Relaxed point defects in Ga5As3Te3 (Pmm2)

Each is one defect in a periodic cell, named by the atoms that it adds and removes. Nearby atoms may have rearranged, and its site needn't be the most stable one. Unless it was free, the lattice is the bulk crystal's, which may come from another functional.

Te in place of one As atom (As14Ga25Te16, charge +1), relaxed in r2SCAN+rVV10:
55
Lattice="8.125 0 -5.7856 0 12.2269 0 4.0625 0 11.5711" pbc="T T T"
Ga 8.135 8.201 -5.673
Te 8.126 2.003 -4.334
As 8.126 10.237 -4.314
Te 8.101 6.148 -4.141
Ga 6.084 10.282 -2.921
Ga 5.906 1.936 -2.781
Te 6.099 8.037 -1.559
Te 6.099 4.212 -1.536
As 2.064 12.204 -1.449
As 6.085 12.19 -1.393
Ga 8.125 0.001 0.001
Ga 4.055 12.201 0.014
Ga 8.143 4.034 0.144
Ga 4.069 8.189 0.13
Ga 8.13 8.198 0.116
Ga 4.061 4.062 0.153
As 4.111 1.972 1.453
As 8.14 1.968 1.464
As 4.068 10.242 1.476
As 8.118 10.251 1.456
Te 8.075 6.125 1.624
Te 4.027 6.126 1.656
Ga 10.151 10.278 2.844
Ga 6.124 1.934 2.883
Ga 10.168 1.921 2.86
Ga 2.042 10.285 2.864
Ga 6.099 10.286 2.878
Ga 2.22 1.932 3
Te 2.055 4.208 4.243
Te 6.107 4.19 4.228
Te 10.121 4.195 4.176
Te 2.041 8.043 4.227
Te 6.1 8.029 4.221
Te 10.171 8.045 4.223
As 10.136 12.206 4.342
As 2.045 12.189 4.396
As 6.099 12.221 4.364
Ga 4.082 12.204 5.787
Ga 8.12 12.212 5.773
Ga 4.089 4.05 5.927
Ga 8.128 4.054 5.922
Ga 4.074 8.189 5.91
Ga 8.132 8.186 5.895
As 4.054 1.967 7.233
As 8.088 1.969 7.233
As 8.141 10.244 7.231
As 4.075 10.242 7.255
Te 4.047 6.121 7.429
Te 8.122 6.124 7.42
Ga 6.062 1.923 8.642
Ga 6.117 10.267 8.633
Te 6.155 4.198 9.957
Te 6.114 8.036 10.014
Ga 4.068 12.063 11.435
Ga 4.072 4.254 11.536

Te in place of one Ga atom (As15Ga24Te16, charge +1), relaxed in r2SCAN+rVV10:
55
Lattice="8.125 0 -5.7856 0 12.2269 0 4.0625 0 11.5711" pbc="T T T"
Ga 8.14 8.275 -5.638
Te 8.143 4.093 -5.506
As 8.117 10.316 -4.3
As 8.148 1.82 -4.123
Te 8.026 6.389 -3.848
Ga 6.035 1.875 -2.852
Ga 6.07 10.271 -2.915
Te 6.133 4.158 -1.566
Te 6.067 8.021 -1.52
As 2.04 0.038 -1.424
As 6.059 12.164 -1.386
Ga 4.027 4.034 0.046
Ga 4.034 12.214 0.02
Ga 8.096 12.173 -0.002
Ga 8.141 3.939 0.114
Ga 8.136 8.161 0.131
Ga 4.037 8.195 0.175
As 4.047 1.992 1.446
As 8.103 1.907 1.456
As 8.131 10.215 1.48
As 4.04 10.254 1.493
Te 8.033 6.026 1.634
Te 4.009 6.072 1.632
Ga 10.143 1.925 2.833
Ga 6.075 1.934 2.867
Ga 2.021 10.311 2.895
Ga 6.09 10.293 2.872
Ga 10.179 10.297 2.862
Ga 2.115 1.9 2.966
Te 9.958 4.304 3.89
Te 2.057 4.189 4.25
Te 6.07 4.182 4.238
Te 2.047 8.04 4.229
Te 6.101 8.03 4.206
Te 10.189 8.05 4.246
As 10.166 0.009 4.355
As 2.042 12.194 4.433
As 6.097 12.221 4.361
Ga 8.138 12.196 5.75
Ga 8.181 4.01 5.825
Ga 4.089 12.211 5.795
Ga 4.072 4.032 5.945
Ga 4.088 8.219 5.903
Ga 8.118 8.187 5.901
As 8.174 1.944 7.185
As 8.112 10.235 7.246
As 4.074 1.961 7.252
As 4.091 10.252 7.264
Te 8.263 6.084 7.401
Te 4.067 6.16 7.434
Ga 6.144 1.943 8.597
Ga 6.097 10.302 8.681
Te 6.375 4.309 9.648
Te 6.096 8.036 10.034
Ga 4.064 0.022 11.536

As in place of one Te atom (As16Ga25Te14, charge -1), relaxed in r2SCAN+rVV10:
55
Lattice="8.125 0 -5.7856 0 12.2269 0 4.0625 0 11.5711" pbc="T T T"
Ga 8.125 4.02 -5.647
Ga 8.116 8.181 -5.65
As 8.155 1.98 -4.28
As 8.122 10.257 -4.325
Te 8.112 6.103 -4.142
Ga 6.095 1.936 -2.915
Ga 6.092 10.298 -2.905
Te 6.1 8.041 -1.556
Te 6.132 4.164 -1.542
As 2.025 0.002 -1.425
As 6.09 0.002 -1.409
Ga 0.004 0.025 0.009
Ga 4.052 0.019 0.001
Ga 8.137 0.006 -0.007
Ga 8.334 4.029 -0.006
Ga 4.103 4.009 0.14
Ga 4.067 8.18 0.135
Ga 8.142 8.172 0.132
As 8.142 1.996 1.436
As 4.038 1.969 1.505
As 8.127 10.248 1.458
As 4.062 10.255 1.461
Te 4 6.103 1.638
Te 8.067 6.073 1.591
Ga 6.111 1.944 2.847
Ga 10.155 1.912 2.858
Ga 2.031 10.302 2.877
Ga 6.095 10.292 2.871
Ga 10.161 10.286 2.868
Ga 2.035 2.082 3.014
As 2.038 4.197 4.194
Te 6.07 4.167 4.239
Te 10.156 4.166 4.232
Te 2.046 8.034 4.219
Te 6.094 8.033 4.22
Te 10.159 8.027 4.22
As 2.036 0.012 4.361
As 6.1 0.004 4.356
As 10.164 12.216 4.373
Ga 4.057 0.008 5.773
Ga 3.866 4.025 5.772
Ga 8.123 12.226 5.771
Ga 8.102 4.029 5.906
Ga 4.059 8.166 5.925
Ga 8.123 8.186 5.908
As 4.046 1.997 7.221
As 4.066 10.25 7.239
As 8.127 10.252 7.248
As 8.121 1.966 7.252
Te 4.058 6.063 7.371
Te 8.125 6.111 7.415
Ga 6.067 1.936 8.637
Ga 6.09 10.289 8.657
Te 6.115 4.166 10.031
Te 6.094 8.036 10.016

As in place of one Ga atom (As16Ga24Te15, charge +2), loosely relaxed in r2SCAN+rVV10:
55
Lattice="8.125 0 -5.7856 0 12.2269 0 4.0625 0 11.5711" pbc="T T T"
Ga 7.984 8.304 -5.66
As 8.137 1.931 -4.276
As 8.097 10.292 -4.266
Te 7.217 6.298 -4.084
Ga 6.089 1.929 -2.892
Ga 6.063 10.295 -2.865
Te 6.141 4.149 -1.468
As 6.071 0.009 -1.396
Te 6.023 8.086 -1.39
As 2.032 12.177 -1.422
Ga 8.113 0.014 -0.013
Ga 4.04 12.211 0.004
Ga 4.061 3.972 0.124
Ga 8.184 3.995 0.176
As 0.187 4.114 0.218
Ga 8.136 8.182 0.199
Ga 3.985 8.208 0.258
As 4.079 1.944 1.485
As 8.171 1.955 1.498
As 4.025 10.281 1.521
As 8.109 10.278 1.451
Te 3.684 6.039 1.632
Te 8.245 6.068 1.699
Ga 10.155 10.347 2.801
Ga 2.071 1.92 2.904
Ga 6.128 1.911 2.866
Ga 10.226 1.925 2.869
Ga 2.009 10.303 2.917
Ga 6.09 10.31 2.86
Te 6.077 8.016 4.144
Te 10.154 8.079 4.114
Te 6.164 4.207 4.162
Te 1.977 8.009 4.228
Te 2.058 4.178 4.264
Te 10.337 4.219 4.259
As 2.023 12.225 4.399
As 6.112 12.219 4.369
As 10.186 12.223 4.355
Ga 8.153 12.208 5.747
Ga 8.198 3.957 5.829
Ga 8.123 8.347 5.755
Ga 4.076 12.206 5.754
Ga 4.158 4.005 5.88
Ga 4.07 8.195 5.857
As 4.101 1.947 7.218
As 8.175 1.938 7.213
As 4.072 10.237 7.219
Te 4.582 6.123 7.348
Te 8.25 6.201 7.308
As 8.109 10.26 7.272
Ga 6.132 1.827 8.592
Ga 6.058 10.229 8.68
Te 6.287 4.092 9.822
Te 6.033 7.997 10.137
Ga 4.066 12.22 11.559

Ga in place of one Te atom (As15Ga26Te14, charge +1), loosely relaxed in r2SCAN+rVV10:
55
Lattice="8.125 0 -5.7856 0 12.2269 0 4.0625 0 11.5711" pbc="T T T"
Ga 8.202 3.99 -5.511
Ga 8.195 8.222 -5.498
As 8.101 1.897 -4.296
As 8.1 10.32 -4.288
Ga 6.065 1.908 -2.904
Ga 6.066 10.32 -2.898
Te 6.119 4.191 -1.56
Te 6.112 8.034 -1.554
As 6.07 0.001 -1.378
As 2.013 12.223 -1.431
Ga 4.028 0.006 0.005
Ga 8.113 0.002 0.018
Ga 4.02 3.949 0.012
Ga 4.014 8.284 0.019
Ga 8.102 4.021 0.169
Ga 8.106 8.205 0.162
Ga 0.904 6.104 1.21
As 4.044 1.982 1.478
As 8.136 1.972 1.5
Te 3.658 6.114 1.522
As 4.045 10.257 1.477
As 8.137 10.252 1.497
Te 7.881 6.115 1.659
Ga 1.997 1.908 2.877
Ga 6.087 1.93 2.879
Ga 10.182 1.952 2.904
Ga 2 10.329 2.879
Ga 6.089 10.296 2.876
Ga 10.179 10.254 2.902
Te 1.976 4.18 4.218
Te 6.093 4.191 4.227
Te 6.092 8.036 4.227
Te 1.994 8.06 4.228
Te 10.229 4.192 4.307
Te 10.23 8.019 4.315
As 2.023 0.005 4.395
As 6.08 12.224 4.372
As 10.145 12.215 4.355
Ga 4.048 0.003 5.777
Ga 8.122 12.225 5.761
Ga 12.163 12.222 5.75
Ga 8.142 4.047 5.917
Ga 4.055 4.066 5.904
Ga 4.063 8.173 5.914
Ga 8.137 8.188 5.918
As 4.041 1.986 7.22
As 8.117 1.968 7.231
As 4.044 10.248 7.228
As 8.117 10.259 7.239
Te 8.384 6.117 7.431
Te 4.047 6.116 7.45
Ga 6.076 1.902 8.607
Ga 6.076 10.318 8.616
Te 6.069 4.153 9.934
Te 6.062 8.064 9.946

Ga in place of one Te atom (As15Ga26Te14, charge -1), loosely relaxed in r2SCAN+rVV10:
55
Lattice="8.125 0 -5.7856 0 12.2269 0 4.0625 0 11.5711" pbc="T T T"
Ga 8.109 4.316 -5.463
Ga 8.094 7.935 -5.467
As 8.106 2.011 -4.377
As 8.099 10.232 -4.382
Ga 7.749 6.129 -3.718
Ga 6.103 10.306 -2.953
Ga 6.106 1.926 -2.949
Te 6.076 4.163 -1.512
Te 6.071 8.061 -1.524
As 2.01 0 -1.432
As 6.043 -0.001 -1.442
Ga 8.072 0.004 -0.05
Ga 4.027 12.215 -0.012
Ga 4.001 3.985 0.11
Ga 8.118 4.042 0.141
Ga 3.994 8.21 0.103
Ga 8.108 8.19 0.136
As 8.116 1.96 1.438
As 8.113 10.271 1.435
As 4.035 1.952 1.485
As 4.033 10.248 1.478
Te 3.742 6.101 1.592
Te 8.172 6.118 1.664
Ga 1.965 1.893 2.843
Ga 10.153 1.933 2.848
Ga 1.963 10.312 2.839
Ga 10.15 10.297 2.844
Ga 6.094 1.924 2.855
Ga 6.09 10.299 2.852
Te 2.001 4.167 4.202
Te 6.106 4.186 4.21
Te 10.229 4.163 4.176
Te 1.985 8.037 4.193
Te 6.095 8.041 4.211
Te 10.217 8.066 4.17
As 10.16 0 4.336
As 2.005 12.212 4.37
As 6.091 12.223 4.358
Ga 8.135 0.009 5.759
Ga 12.166 0.01 5.792
Ga 8.206 4.016 5.831
Ga 8.197 8.229 5.829
Ga 4.048 12.219 5.753
Ga 4.054 4.029 5.881
Ga 4.038 8.187 5.879
As 4.061 1.964 7.222
As 8.117 1.987 7.231
As 4.058 10.25 7.22
As 8.115 10.256 7.229
Te 8.622 6.125 7.312
Te 4.311 6.111 7.393
Ga 6.082 1.948 8.655
Ga 6.08 10.279 8.657
Te 6.057 4.179 10.016
Te 6.042 8.043 10.015

Ga in place of one Te atom (As15Ga26Te14, charge -3), loosely relaxed in r2SCAN+rVV10:
55
Lattice="8.125 0 -5.7856 0 12.2269 0 4.0625 0 11.5711" pbc="T T T"
Ga 8.088 8.154 -5.654
Ga 8.098 3.934 -5.633
As 8.15 1.922 -4.257
As 8.129 10.227 -4.318
Te 8.143 6.055 -4.134
Ga 6.084 1.929 -2.914
Ga 6.099 10.292 -2.904
Te 6.105 4.126 -1.515
Te 6.114 8.04 -1.548
As 2.027 12.203 -1.39
As 6.097 12.216 -1.407
Ga 8.561 4.15 -0.106
Ga 8.156 0.067 0.004
Ga 4.074 12.219 0.033
Ga 4.114 3.909 0.147
Ga 4.066 8.136 0.154
Ga 8.138 8.181 0.169
As 8.13 2.073 1.41
As 8.1 10.283 1.447
As 4.028 1.916 1.55
As 4.046 10.216 1.481
Te 3.986 6.035 1.643
Te 7.988 6.117 1.635
Ga 6.135 1.938 2.847
Ga 10.136 1.883 2.819
Ga 2.023 10.342 2.943
Ga 6.08 10.289 2.886
Ga 10.123 10.288 2.867
Ga 2.026 2.341 3.126
Ga 2.012 4.733 3.826
Te 10.161 4.13 4.238
Te 2.037 8.023 4.231
Te 10.124 8.014 4.197
As 2.033 0.115 4.35
Te 6.066 4.131 4.288
Te 6.064 8.033 4.252
As 6.067 12.223 4.375
As 10.13 12.203 4.375
Ga 3.605 4.136 5.643
Ga 4.02 0.063 5.804
Ga 8.089 12.214 5.778
Ga 12.158 12.226 5.801
Ga 8.091 3.992 5.897
Ga 8.111 8.167 5.916
Ga 4.039 8.188 5.974
As 4.03 2.072 7.207
As 8.104 1.943 7.269
As 8.116 10.235 7.261
As 4.042 10.28 7.259
Te 4.107 6.101 7.398
Te 8.174 6.083 7.409
Ga 6.028 1.892 8.632
Ga 6.074 10.284 8.676
Te 6.093 8.017 10.026
Te 6.095 4.107 10.065

Ga in place of one Te atom (As15Ga26Te14, charge -2, atomic moments summing to 0.5 μB), loosely relaxed in r2SCAN+rVV10:
55
Lattice="8.125 0 -5.7856 0 12.2269 0 4.0625 0 11.5711" pbc="T T T"
Ga 8.113 3.948 -5.65
Ga 8.111 8.129 -5.627
As 8.122 1.907 -4.3
As 8.124 10.215 -4.316
Te 8.021 6.032 -4.107
Ga 6.084 1.917 -2.893
Ga 6.093 10.27 -2.897
Te 6.058 4.163 -1.542
Te 6.103 8.019 -1.526
As 2.029 12.219 -1.406
As 6.113 12.198 -1.408
Ga 8.364 4.216 -0.079
Ga 8.169 0.067 0
Ga 4.08 12.195 -0.003
Ga 4.078 3.937 0.156
Ga 4.075 8.096 0.212
Ga 8.144 8.21 0.169
As 8.137 2.097 1.382
As 4.05 1.896 1.496
As 4.05 10.213 1.482
As 8.121 10.299 1.464
Te 7.912 6.146 1.632
Te 3.858 5.982 1.726
Ga 6.137 1.949 2.836
Ga 10.149 1.937 2.801
Ga 2.024 2.16 2.931
Ga 2.026 10.317 2.919
Ga 6.086 10.307 2.884
Ga 10.141 10.295 2.878
Ga 2.034 4.303 4.059
Te 10.181 4.175 4.226
Te 10.149 8.017 4.218
Te 6.075 8.053 4.248
As 10.139 0.007 4.347
As 2.038 0.085 4.33
Te 6.145 4.168 4.255
Te 2.047 8.031 4.262
As 6.088 0.019 4.365
Ga 3.828 4.218 5.671
Ga 8.111 0 5.772
Ga 4.041 0.097 5.778
Ga 12.16 12.198 5.771
Ga 8.145 4.006 5.913
Ga 8.121 8.188 5.918
Ga 4.063 8.245 5.968
As 4.049 2.109 7.179
As 8.12 1.949 7.271
As 8.117 10.249 7.265
As 4.056 10.322 7.264
Te 8.069 6.102 7.41
Te 4.048 6.159 7.42
Ga 6.033 1.921 8.623
Ga 6.08 10.285 8.688
Te 6.098 4.144 10.046
Te 6.11 8.017 10.052

Ga in place of one As atom (As14Ga26Te15, charge -2), relaxed in r2SCAN+rVV10:
55
Lattice="8.125 0 -5.7856 0 12.2269 0 4.0625 0 11.5711" pbc="T T T"
Ga 8.097 4.029 -5.69
Ga 8.095 8.207 -5.687
As 8.133 1.996 -4.344
As 8.141 10.238 -4.34
Te 8.116 6.115 -4.196
Ga 6.111 1.911 -2.925
Ga 6.115 10.318 -2.929
Te 6.133 4.178 -1.578
Te 6.131 8.046 -1.587
As 2.029 12.222 -1.404
As 6.082 12.225 -1.404
Ga 8.196 0.002 -0.072
Ga 4.065 0.002 -0.003
Ga 4.122 4.026 0.126
Ga 8.157 4.027 0.134
Ga 4.119 8.203 0.118
Ga 8.156 8.21 0.123
As 4.062 1.99 1.461
As 8.096 1.961 1.468
As 4.064 10.236 1.457
As 8.099 10.268 1.469
Te 4.064 6.117 1.619
Te 8.082 6.125 1.629
Ga 10.144 1.924 2.847
Ga 10.148 10.296 2.845
Ga 2.03 1.872 2.925
Ga 6.086 1.925 2.882
Ga 2.042 10.347 2.929
Ga 6.088 10.296 2.878
Te 2.044 4.221 4.226
Te 10.132 4.188 4.197
Te 2.051 7.995 4.221
Te 10.13 8.034 4.205
Te 6.074 4.177 4.261
Te 6.073 8.042 4.258
Ga 2.035 12.222 4.369
As 6.107 12.222 4.391
As 10.166 12.221 4.36
Ga 3.995 0.002 5.72
Ga 8.132 0.002 5.756
Ga 12.178 0.002 5.782
Ga 4.03 4.025 5.948
Ga 8.121 4.025 5.915
Ga 4.031 8.201 5.946
Ga 8.116 8.207 5.915
As 4.08 1.953 7.269
As 8.127 1.965 7.256
As 4.08 10.271 7.265
As 8.128 10.265 7.256
Te 4.067 6.112 7.446
Te 8.135 6.116 7.409
Ga 6.089 1.932 8.67
Ga 6.088 10.289 8.667
Te 6.127 4.169 10.035
Te 6.12 8.047 10.033
